Relaxed point defects in PaOs (Pm-3m)

Each is one defect in a periodic cell, named by the atoms that it adds and removes. Nearby atoms may have rearranged, and its site needn't be the most stable one. Unless it was free, the lattice is the bulk crystal's, which may come from another functional.

One Os vacancy (Os26Pa27), relaxed in r2SCAN:
53
Lattice="10.2975 0 0 0 10.2975 0 0 0 10.2975" pbc="T T T"
Pa 0.059 0.059 0.059
Pa 3.374 0.059 0.059
Pa 0.059 3.374 0.059
Pa 3.374 3.374 0.059
Os 5.225 1.716 1.716
Os 8.505 1.716 1.716
Os 5.109 5.109 1.716
Os 8.621 5.109 1.716
Os 1.716 5.225 1.716
Os 1.716 8.505 1.716
Os 5.109 8.621 1.716
Os 8.621 8.621 1.716
Pa 0.059 0.059 3.374
Pa 3.374 0.059 3.374
Pa 0.059 3.374 3.374
Pa 3.374 3.374 3.374
Pa 6.865 3.444 3.444
Pa 3.444 6.865 3.444
Pa 6.865 6.865 3.446
Pa 10.286 6.865 3.444
Pa 6.865 10.286 3.444
Os 5.109 1.716 5.109
Os 8.621 1.716 5.109
Os 1.716 5.109 5.109
Os 5.121 5.121 5.121
Os 8.609 5.121 5.121
Os 1.716 8.621 5.109
Os 5.121 8.609 5.121
Os 8.609 8.609 5.121
Os 1.716 1.716 5.225
Pa 3.444 3.444 6.865
Pa 6.865 3.446 6.865
Pa 10.286 3.444 6.865
Pa 3.446 6.865 6.865
Pa 6.865 6.865 6.865
Pa 10.284 6.865 6.865
Pa 3.444 10.286 6.865
Pa 6.865 10.284 6.865
Pa 10.286 10.286 6.865
Os 1.716 1.716 8.505
Os 5.109 1.716 8.621
Os 8.621 1.716 8.621
Os 1.716 5.109 8.621
Os 5.121 5.121 8.609
Os 8.609 5.121 8.609
Os 1.716 8.621 8.621
Os 5.121 8.609 8.609
Os 8.609 8.609 8.609
Pa 6.865 3.444 10.286
Pa 3.444 6.865 10.286
Pa 6.865 6.865 10.284
Pa 10.286 6.865 10.286
Pa 6.865 10.286 10.286
